Relaxed crystal structures

Ba2ScO3F (Immm), relaxed in r2SCAN:
{"group": "Immm", "cell": {"a": 4.144, "b": 4.138, "c": 13.464}, "sites": [["Ba", "4i", 0, 0, 0.3501], ["Sc", "2a", 0, 0, 0], ["O", "4i", 0, 0, 0.1568], ["O", "2b", 0.5, 0, 0], ["F", "2d", 0, 0.5, 0]]}
